Relaxed structures: amorphous P0.5Zr0.5O1.37N0.59 on 4H-SiC

The learned potential PET-MAD made the insulator by melting and quenching. DFT then relaxed each cell, the stacks only partly.

A periodic stack with two interfaces, and hydrogen caps where the channel is cut (C120H24N23O54P17Si120Zr17), relaxed in r2SCAN:
375
Lattice="9.2284 5.328 0 -9.2284 5.328 0 0 0 45.2986" pbc="T T T"
Si -0.011 0.019 0.028
Si 4.544 2.721 0.074
Si 2.988 5.386 0.056
Si -1.508 8.033 0.052
Si 1.503 8.028 0.101
C -1.58 4.437 0.544
C -0.012 1.782 0.64
C 3.047 1.788 0.62
C -4.614 4.453 0.641
C 1.462 4.454 0.565
C 7.655 4.476 0.633
C 6.14 7.076 0.564
C -3.096 7.154 0.587
C -7.696 4.476 0.652
C 4.55 4.481 0.67
C -0.013 7.101 0.67
C 3.046 7.151 0.668
Si -0.001 1.775 2.516
Si 3.068 1.776 2.514
Si -7.687 4.449 2.526
Si -4.611 4.439 2.513
Si -1.543 4.436 2.473
Si 1.516 4.442 2.484
Si 7.683 4.45 2.521
Si 4.604 4.451 2.536
Si -3.077 7.111 2.507
Si 0.001 7.093 2.527
Si 3.071 7.115 2.533
Si 6.154 7.095 2.488
C -1.538 0.888 3.142
C 1.538 0.888 3.142
C -6.152 3.552 3.142
C -3.076 3.552 3.142
C 0 3.552 3.142
C 3.076 3.552 3.142
C 6.152 3.552 3.142
C -4.614 6.216 3.142
C -1.538 6.216 3.142
C 1.538 6.216 3.142
C 4.614 6.216 3.142
C 0 8.88 3.142
Si -1.538 0.888 5.036
Si 1.538 0.888 5.036
Si -6.152 3.552 5.036
Si -3.076 3.552 5.036
Si 0 3.552 5.036
Si 3.076 3.552 5.036
Si 6.152 3.552 5.036
Si -4.614 6.216 5.036
Si -1.538 6.216 5.036
Si 1.538 6.216 5.036
Si 4.614 6.216 5.036
Si 0 8.88 5.036
C -3.076 1.776 5.666
C 0 1.776 5.666
C 3.076 1.776 5.666
C -7.69 4.44 5.666
C -4.614 4.44 5.666
C -1.538 4.44 5.666
C 1.538 4.44 5.666
C 4.614 4.44 5.666
C 7.69 4.44 5.666
C -3.076 7.104 5.666
C 0 7.104 5.666
C 3.076 7.104 5.666
Si -3.076 1.776 7.554
Si 0 1.776 7.554
Si 3.076 1.776 7.554
Si -7.69 4.44 7.554
Si -4.614 4.44 7.554
Si -1.538 4.44 7.554
Si 1.538 4.44 7.554
Si 4.614 4.44 7.554
Si 7.69 4.44 7.554
Si -3.076 7.104 7.554
Si 0 7.104 7.554
Si 3.076 7.104 7.554
C 0 0 8.178
C -4.614 2.664 8.178
C -1.538 2.664 8.178
C 1.538 2.664 8.178
C 4.614 2.664 8.178
C -6.152 5.328 8.178
C -3.076 5.328 8.178
C 0 5.328 8.178
C 3.076 5.328 8.178
C 6.152 5.328 8.178
C -1.538 7.992 8.178
C 1.538 7.992 8.178
Si 0 0 10.071
Si -4.614 2.664 10.071
Si -1.538 2.664 10.071
Si 1.538 2.664 10.071
Si 4.614 2.664 10.071
Si -6.152 5.328 10.071
Si -3.076 5.328 10.071
Si 0 5.328 10.071
Si 3.076 5.328 10.071
Si 6.152 5.328 10.071
Si -1.538 7.992 10.071
Si 1.538 7.992 10.071
C -3.076 1.776 10.702
C 0 1.776 10.702
C 3.076 1.776 10.702
C -7.69 4.44 10.702
C -4.614 4.44 10.702
C -1.538 4.44 10.702
C 1.538 4.44 10.702
C 4.614 4.44 10.702
C 7.69 4.44 10.702
C -3.076 7.104 10.702
C 0 7.104 10.702
C 3.076 7.104 10.702
H -3.076 1.776 11.772
H 0 1.776 11.772
H 3.076 1.776 11.772
H -7.69 4.44 11.772
H -4.614 4.44 11.772
H -1.538 4.44 11.772
H 1.538 4.44 11.772
H 4.614 4.44 11.772
H 7.69 4.44 11.772
H -3.076 7.104 11.772
H 0 7.104 11.772
H 3.076 7.104 11.772
H -3.076 1.776 15.632
H 0 1.776 15.632
H 3.076 1.776 15.632
H -7.69 4.44 15.632
H -4.614 4.44 15.632
H -1.538 4.44 15.632
H 1.538 4.44 15.632
H 4.614 4.44 15.632
H 7.69 4.44 15.632
H -3.076 7.104 15.632
H 0 7.104 15.632
H 3.076 7.104 15.632
C -3.076 1.776 16.702
C 0 1.776 16.702
C 3.076 1.776 16.702
C -7.69 4.44 16.702
C -4.614 4.44 16.702
C -1.538 4.44 16.702
C 1.538 4.44 16.702
C 4.614 4.44 16.702
C 7.69 4.44 16.702
C -3.076 7.104 16.702
C 0 7.104 16.702
C 3.076 7.104 16.702
Si 0 0 17.333
Si -4.614 2.664 17.333
Si -1.538 2.664 17.333
Si 1.538 2.664 17.333
Si 4.614 2.664 17.333
Si -6.152 5.328 17.333
Si -3.076 5.328 17.333
Si 0 5.328 17.333
Si 3.076 5.328 17.333
Si 6.152 5.328 17.333
Si -1.538 7.992 17.333
Si 1.538 7.992 17.333
C 0 0 19.227
C -4.614 2.664 19.227
C -1.538 2.664 19.227
C 1.538 2.664 19.227
C 4.614 2.664 19.227
C -6.152 5.328 19.227
C -3.076 5.328 19.227
C 0 5.328 19.227
C 3.076 5.328 19.227
C 6.152 5.328 19.227
C -1.538 7.992 19.227
C 1.538 7.992 19.227
Si -3.076 1.776 19.85
Si 0 1.776 19.85
Si 3.076 1.776 19.85
Si -7.69 4.44 19.85
Si -4.614 4.44 19.85
Si -1.538 4.44 19.85
Si 1.538 4.44 19.85
Si 4.614 4.44 19.85
Si 7.69 4.44 19.85
Si -3.076 7.104 19.85
Si 0 7.104 19.85
Si 3.076 7.104 19.85
C -3.076 1.776 21.738
C 0 1.776 21.738
C 3.076 1.776 21.738
C -7.69 4.44 21.738
C -4.614 4.44 21.738
C -1.538 4.44 21.738
C 1.538 4.44 21.738
C 4.614 4.44 21.738
C 7.69 4.44 21.738
C -3.076 7.104 21.738
C 0 7.104 21.738
C 3.076 7.104 21.738
Si -1.538 0.888 22.369
Si 1.538 0.888 22.369
Si -6.152 3.552 22.369
Si -3.076 3.552 22.369
Si 0 3.552 22.369
Si 3.076 3.552 22.369
Si 6.152 3.552 22.369
Si -4.614 6.216 22.369
Si -1.538 6.216 22.369
Si 1.538 6.216 22.369
Si 4.614 6.216 22.369
Si 0 8.88 22.369
C -1.538 0.888 24.262
C 1.538 0.888 24.262
C -6.152 3.552 24.262
C -3.076 3.552 24.262
C 0 3.552 24.262
C 3.076 3.552 24.262
C 6.152 3.552 24.262
C -4.614 6.216 24.262
C -1.538 6.216 24.262
C 1.538 6.216 24.262
C 4.614 6.216 24.262
C 0 8.88 24.262
Si -3.076 1.775 24.849
Si 0.015 1.774 24.912
Si -4.614 4.439 24.889
Si -1.533 4.431 24.881
Si 1.528 4.436 24.888
Si 4.622 4.44 24.855
Si -6.146 7.098 24.904
Si -3.062 7.097 24.908
Si 0.007 7.098 24.901
Si 3.069 7.099 24.866
Si -1.529 9.76 24.898
Si 1.539 9.763 24.94
C 4.643 4.43 26.723
C 3.078 7.071 26.723
C 6.164 7.089 26.704
C 0.052 1.764 26.83
C -4.604 4.414 26.774
C -1.521 4.395 26.763
C 1.529 4.419 26.772
C -6.108 7.085 26.8
C -3.018 7.071 26.813
C 0.031 7.078 26.783
C -1.51 9.747 26.796
C 1.564 9.743 26.936
Si -1.532 2.624 27.316
Si 3.082 5.289 27.291
Si 6.166 5.32 27.291
Si 4.613 7.949 27.337
Si -3.06 5.264 27.41
Si -0.006 5.302 27.42
Si -4.542 7.987 27.353
Si 1.611 2.674 27.481
Si -6.085 5.32 27.456
Si 1.573 7.907 27.46
Si -1.469 7.972 27.48
Si 0.008 10.649 27.508
O 3.104 5.185 28.92
O 4.515 7.791 28.925
O -1.657 2.364 29.004
O 4.795 2.857 28.96
O 6.295 5.512 28.987
O 1.861 2.78 29.09
N -2.998 5.115 29.11
O -5.895 5.359 29.11
O 1.637 7.66 29.119
O -1.214 7.978 29.098
N -0.207 5.349 29.165
N 8.939 5.465 29.25
P 7.58 6.216 29.543
P -1.658 5.318 29.825
Zr 3.503 6.669 30.223
Zr 3.464 3.261 30.283
Zr 0.1 7.256 30.532
P -5.866 5.491 30.676
O -7.263 6.095 30.976
O 3.999 4.899 31.203
N 7.504 6.252 31.165
N -5.831 4.009 31.294
N -1.539 5.855 31.299
N -4.878 6.615 31.251
N 5.222 7.554 31.475
Zr -8.984 5.363 31.607
N 1.901 6.761 31.682
P -2.727 1.651 32.146
N -0.222 8.741 32.095
P -4.875 3.375 32.385
Zr -3.314 6.192 32.516
O -2.578 8.076 32.726
P 2.557 6.558 33.091
O 0.275 1.01 33.264
N -3.884 4.236 33.262
P -1.205 8.392 33.348
N 3.641 7.707 33.517
N -2.379 1.786 33.63
N 2.399 5.349 33.996
O -1.461 9.657 34.229
N -0.676 7.207 34.286
O -3.527 6.532 34.588
Zr -0.794 0.698 34.915
Zr -3.749 2.757 34.962
P -0.548 7.01 35.848
O -3.115 4.405 35.927
Zr 2.367 5.017 35.983
P -3.373 5.933 35.961
O 6.84 6.46 36.13
O -8.639 5.267 36.171
O 0.359 5.827 36.173
O 2.061 3.193 36.511
O 4.291 4.534 36.529
O 4.371 7.315 36.482
N 2.275 8.667 36.497
O -1.999 6.536 36.58
N -0.374 8.311 36.785
O -4.52 6.279 36.858
P 0.917 9.328 37.006
P 3.182 7.743 37.389
Zr 3.702 2.742 37.642
Zr 6.005 5.164 37.58
O 2.495 6.35 37.705
O -3.516 8.419 38.029
O 1.05 9.732 38.478
O 7.555 4.603 38.704
Zr -1.616 7.976 38.724
N 3.719 8.371 38.803
O -6.365 6.674 38.933
O 5.396 6.426 38.977
O -2.845 3.379 39.201
N 3.11 4.112 39.199
O 0.406 7.288 39.163
Zr 1.275 5.459 39.413
P -4.157 2.486 39.501
O -0.65 4.529 39.457
Zr 1.633 8.65 40.183
P -1.668 3.738 40.275
P -6.305 6.356 40.407
O -1.785 6.927 40.4
O 2.257 6.666 40.633
O -5.112 5.476 40.709
O -1.021 2.459 40.805
P 3.067 3.873 40.765
O -4.199 2.436 41.013
O -7.647 5.858 40.957
O 3.257 2.359 41.213
O 1.604 4.223 41.155
O -2.366 4.521 41.39
O 0.092 8.769 41.599
N 4.18 4.657 41.678
O 2.86 8.752 41.741
O -3.2 8.233 41.983
Zr -1.824 6.546 42.325
Zr 3.483 6.777 42.332
Zr 0.111 1.723 42.453
Zr -4.663 4.358 42.465
P 5.144 3.862 42.717
P 0.034 8.955 43.116
O -0.373 5.563 43.54
O -1.339 2.412 43.62
O 1.413 2.536 43.638
O 5.872 4.982 43.582
O -3.211 5.543 43.616
N 4.608 7.976 43.598
N 0.039 10.517 43.56
O 4.357 2.97 43.737
O -5.947 5.323 43.674
N -1.24 8.162 43.659
O 1.316 8.194 43.725
O 2.845 5.602 43.764
Si -0.085 5.377 45.148
Si -1.54 2.632 45.238
Si 1.507 2.67 45.278
Si -6.137 5.338 45.283
Si 6.081 5.285 45.283
Si -3.116 5.368 45.282
Si 4.598 7.999 45.286

A periodic stack with two interfaces, and hydrogen caps where the channel is cut (C120H24N23O54P17Si120Zr17), relaxed in r2SCAN:
375
Lattice="9.2284 5.328 0 -9.2284 5.328 0 0 0 46.0186" pbc="T T T"
Si -4.605 2.697 0.01
Si 1.587 2.673 0.009
Si 0.009 5.309 0.036
Si 3.08 5.349 0.117
Si 1.564 7.95 0.068
Si -0.007 0.015 0.291
C 7.671 4.441 0.521
C -3.078 1.793 0.632
C 0.005 1.798 0.611
C -1.542 4.445 0.635
C -4.624 4.461 0.621
C 4.62 4.458 0.62
C -3.07 7.143 0.588
C 0.021 7.109 0.645
C 1.543 9.759 0.579
C 1.553 4.438 0.658
C -6.132 7.107 0.65
C 3.09 7.124 0.703
Si -3.083 1.78 2.5
Si 0 1.784 2.537
Si -7.684 4.436 2.538
Si -4.612 4.447 2.502
Si -1.545 4.44 2.506
Si 1.546 4.436 2.527
Si 4.616 4.441 2.5
Si 7.677 4.437 2.507
Si -6.136 7.107 2.507
Si -3.077 7.111 2.48
Si 0.001 7.101 2.52
Si 3.081 7.104 2.552
C -1.538 0.888 3.142
C 1.538 0.888 3.142
C -6.152 3.552 3.142
C -3.076 3.552 3.142
C 0 3.552 3.142
C 3.076 3.552 3.142
C 6.152 3.552 3.142
C -4.614 6.216 3.142
C -1.538 6.216 3.142
C 1.538 6.216 3.142
C 4.614 6.216 3.142
C 0 8.88 3.142
Si -1.538 0.888 5.036
Si 1.538 0.888 5.036
Si -6.152 3.552 5.036
Si -3.076 3.552 5.036
Si 0 3.552 5.036
Si 3.076 3.552 5.036
Si 6.152 3.552 5.036
Si -4.614 6.216 5.036
Si -1.538 6.216 5.036
Si 1.538 6.216 5.036
Si 4.614 6.216 5.036
Si 0 8.88 5.036
C -3.076 1.776 5.666
C 0 1.776 5.666
C 3.076 1.776 5.666
C -7.69 4.44 5.666
C -4.614 4.44 5.666
C -1.538 4.44 5.666
C 1.538 4.44 5.666
C 4.614 4.44 5.666
C 7.69 4.44 5.666
C -3.076 7.104 5.666
C 0 7.104 5.666
C 3.076 7.104 5.666
Si -3.076 1.776 7.554
Si 0 1.776 7.554
Si 3.076 1.776 7.554
Si -7.69 4.44 7.554
Si -4.614 4.44 7.554
Si -1.538 4.44 7.554
Si 1.538 4.44 7.554
Si 4.614 4.44 7.554
Si 7.69 4.44 7.554
Si -3.076 7.104 7.554
Si 0 7.104 7.554
Si 3.076 7.104 7.554
C 0 0 8.178
C -4.614 2.664 8.178
C -1.538 2.664 8.178
C 1.538 2.664 8.178
C 4.614 2.664 8.178
C -6.152 5.328 8.178
C -3.076 5.328 8.178
C 0 5.328 8.178
C 3.076 5.328 8.178
C 6.152 5.328 8.178
C -1.538 7.992 8.178
C 1.538 7.992 8.178
Si 0 0 10.071
Si -4.614 2.664 10.071
Si -1.538 2.664 10.071
Si 1.538 2.664 10.071
Si 4.614 2.664 10.071
Si -6.152 5.328 10.071
Si -3.076 5.328 10.071
Si 0 5.328 10.071
Si 3.076 5.328 10.071
Si 6.152 5.328 10.071
Si -1.538 7.992 10.071
Si 1.538 7.992 10.071
C -3.076 1.776 10.702
C 0 1.776 10.702
C 3.076 1.776 10.702
C -7.69 4.44 10.702
C -4.614 4.44 10.702
C -1.538 4.44 10.702
C 1.538 4.44 10.702
C 4.614 4.44 10.702
C 7.69 4.44 10.702
C -3.076 7.104 10.702
C 0 7.104 10.702
C 3.076 7.104 10.702
H -3.076 1.776 11.772
H 0 1.776 11.772
H 3.076 1.776 11.772
H -7.69 4.44 11.772
H -4.614 4.44 11.772
H -1.538 4.44 11.772
H 1.538 4.44 11.772
H 4.614 4.44 11.772
H 7.69 4.44 11.772
H -3.076 7.104 11.772
H 0 7.104 11.772
H 3.076 7.104 11.772
H -3.076 1.776 15.632
H 0 1.776 15.632
H 3.076 1.776 15.632
H -7.69 4.44 15.632
H -4.614 4.44 15.632
H -1.538 4.44 15.632
H 1.538 4.44 15.632
H 4.614 4.44 15.632
H 7.69 4.44 15.632
H -3.076 7.104 15.632
H 0 7.104 15.632
H 3.076 7.104 15.632
C -3.076 1.776 16.702
C 0 1.776 16.702
C 3.076 1.776 16.702
C -7.69 4.44 16.702
C -4.614 4.44 16.702
C -1.538 4.44 16.702
C 1.538 4.44 16.702
C 4.614 4.44 16.702
C 7.69 4.44 16.702
C -3.076 7.104 16.702
C 0 7.104 16.702
C 3.076 7.104 16.702
Si 0 0 17.333
Si -4.614 2.664 17.333
Si -1.538 2.664 17.333
Si 1.538 2.664 17.333
Si 4.614 2.664 17.333
Si -6.152 5.328 17.333
Si -3.076 5.328 17.333
Si 0 5.328 17.333
Si 3.076 5.328 17.333
Si 6.152 5.328 17.333
Si -1.538 7.992 17.333
Si 1.538 7.992 17.333
C 0 0 19.227
C -4.614 2.664 19.227
C -1.538 2.664 19.227
C 1.538 2.664 19.227
C 4.614 2.664 19.227
C -6.152 5.328 19.227
C -3.076 5.328 19.227
C 0 5.328 19.227
C 3.076 5.328 19.227
C 6.152 5.328 19.227
C -1.538 7.992 19.227
C 1.538 7.992 19.227
Si -3.076 1.776 19.85
Si 0 1.776 19.85
Si 3.076 1.776 19.85
Si -7.69 4.44 19.85
Si -4.614 4.44 19.85
Si -1.538 4.44 19.85
Si 1.538 4.44 19.85
Si 4.614 4.44 19.85
Si 7.69 4.44 19.85
Si -3.076 7.104 19.85
Si 0 7.104 19.85
Si 3.076 7.104 19.85
C -3.076 1.776 21.738
C 0 1.776 21.738
C 3.076 1.776 21.738
C -7.69 4.44 21.738
C -4.614 4.44 21.738
C -1.538 4.44 21.738
C 1.538 4.44 21.738
C 4.614 4.44 21.738
C 7.69 4.44 21.738
C -3.076 7.104 21.738
C 0 7.104 21.738
C 3.076 7.104 21.738
Si -1.538 0.888 22.369
Si 1.538 0.888 22.369
Si -6.152 3.552 22.369
Si -3.076 3.552 22.369
Si 0 3.552 22.369
Si 3.076 3.552 22.369
Si 6.152 3.552 22.369
Si -4.614 6.216 22.369
Si -1.538 6.216 22.369
Si 1.538 6.216 22.369
Si 4.614 6.216 22.369
Si 0 8.88 22.369
C -1.538 0.888 24.262
C 1.538 0.888 24.262
C -6.152 3.552 24.262
C -3.076 3.552 24.262
C 0 3.552 24.262
C 3.076 3.552 24.262
C 6.152 3.552 24.262
C -4.614 6.216 24.262
C -1.538 6.216 24.262
C 1.538 6.216 24.262
C 4.614 6.216 24.262
C 0 8.88 24.262
Si 4.611 4.432 24.837
Si -1.542 9.759 24.848
Si -3.067 1.778 24.908
Si -0.005 1.768 24.887
Si -7.696 4.445 24.91
Si -4.612 4.442 24.904
Si -1.537 4.431 24.917
Si 1.532 4.441 24.905
Si -6.15 7.099 24.859
Si -3.081 7.099 24.885
Si 0.008 7.102 24.915
Si 3.073 7.105 24.895
C 4.592 4.413 26.685
C -6.154 7.096 26.711
C -1.573 9.726 26.701
C -0.017 1.738 26.769
C -4.613 4.437 26.794
C -1.533 4.414 26.804
C 1.528 4.432 26.827
C -7.713 4.458 26.827
C -3.096 7.088 26.771
C 0.026 7.1 26.82
C 3.08 7.098 26.786
C 6.177 7.088 26.837
Si 1.528 2.617 27.35
Si 3.094 5.319 27.322
Si 6.114 5.279 27.283
Si -4.645 7.973 27.338
Si -4.596 2.659 27.404
Si -3.059 5.318 27.436
Si 9.144 5.287 27.362
Si -6.143 5.359 27.417
Si -1.547 7.947 27.365
Si -1.487 2.651 27.507
Si -0.019 5.325 27.482
Si 1.569 8.015 27.481
N 1.633 2.402 29.035
O -4.58 2.727 29.024
N 6.018 4.871 29.026
O 8.654 5.13 29.025
O 3.438 5.261 28.975
O -2.908 5.468 29.04
O -1.205 2.59 29.117
N 4.293 2.791 29.131
O -0.125 5.395 29.101
N -1.592 8.041 29.1
O 1.807 8.223 29.078
N -6.022 5.57 29.151
P -1.769 9.536 29.585
P 2.974 1.762 29.732
P 4.526 4.357 29.656
Zr -5.851 3.608 30.215
Zr -1.571 6.114 30.373
Zr 0.211 2.454 30.587
O 7.457 4.332 31.088
O 2.687 1.895 31.187
N 4.503 4.531 31.199
O -0.161 7.463 31.527
O -4.603 4.398 31.561
O 0.12 0.832 31.707
O 0.414 4.115 31.722
N 3.566 7.042 31.704
N -2.04 4.182 31.765
O -3.151 6.395 31.761
O 2.024 8.991 32.031
Zr -0.003 9.59 32.114
P 4.285 5.707 32.193
P -3.392 4.968 32.309
P -0.757 4.312 32.777
P 2.676 7.782 32.899
P 0.065 7.019 33.077
N -0.824 5.794 33.361
N 1.589 6.798 33.436
O 4.713 5.555 33.577
O -0.377 8.422 33.719
N -0.659 3.132 33.837
O -3.604 4.832 33.815
O 3.556 8.399 33.945
P -0.11 3.344 35.285
Zr -4.787 4.127 35.441
O 1.296 2.786 35.547
O -0.335 4.788 35.731
N -5.65 5.818 35.741
O -1.001 2.475 36.316
O 4.789 2.922 36.393
O 2.787 8.638 36.544
Zr 2.943 2.045 36.583
O -3.37 3.127 36.798
O -2.335 6.902 36.933
O 0.731 10.159 37.005
O 6.875 4.067 37.053
Zr -0.505 5.988 37.338
P -3.208 8.121 37.275
P 1.59 8.912 37.414
P -2.035 2.884 37.491
O 1.212 4.725 37.633
N 0.607 7.688 37.666
Zr 8.159 5.141 38.106
O -1.601 4.205 38.182
N -1.775 1.688 38.526
O -6.383 6.277 38.541
O 3.117 3.411 38.573
O -3.625 8.042 38.75
P 1.953 4.353 38.889
N 2.114 9.167 39.017
O -0.498 6.17 39.412
O 0.535 0.471 39.471
P -7.198 5.355 39.509
O 2.449 5.646 39.587
O -3.789 5.626 39.778
Zr 1.223 7.279 39.788
N 0.945 3.559 39.928
O 7.358 4.5 39.862
Zr -4.994 7.185 40.038
Zr -2.023 5.08 40.327
Zr -0.634 1.955 40.538
O -6.629 5.734 40.868
O -2.032 3.207 41.249
P 6.82 4.911 41.272
P 1.549 3.674 41.441
N 5.468 5.774 41.447
O 0.672 7.909 41.504
N 3.116 3.372 41.611
N 7.941 5.896 41.92
O 1.085 4.994 42.04
N -1.669 6.143 41.992
O -4.623 6.628 42
O -2.859 8.898 41.987
O 0.835 2.409 42.059
O 3.147 6.795 42.382
Zr 4.488 4.657 42.865
Zr 0.04 6.578 42.896
Zr -2.768 1.812 42.973
Zr 2.815 1.652 43.081
Zr -3.076 7.014 43.193
P 3.185 7.164 43.821
N 4.467 2.773 44.2
N 5.948 5.494 44.2
O -1.355 7.806 44.315
N 4.457 7.942 44.308
O -1.623 2.619 44.391
O 1.663 2.613 44.437
O -6.279 5.42 44.36
O -3.15 5.421 44.411
O 1.787 7.763 44.379
O 0.08 5.348 44.476
O 3.102 5.62 44.457
Si 4.585 2.704 45.919
Si 6.099 5.384 45.883
Si -1.562 2.685 46.001
Si -3.081 5.347 46.011
Si -6.136 5.366 45.972
Si -1.496 7.952 45.952
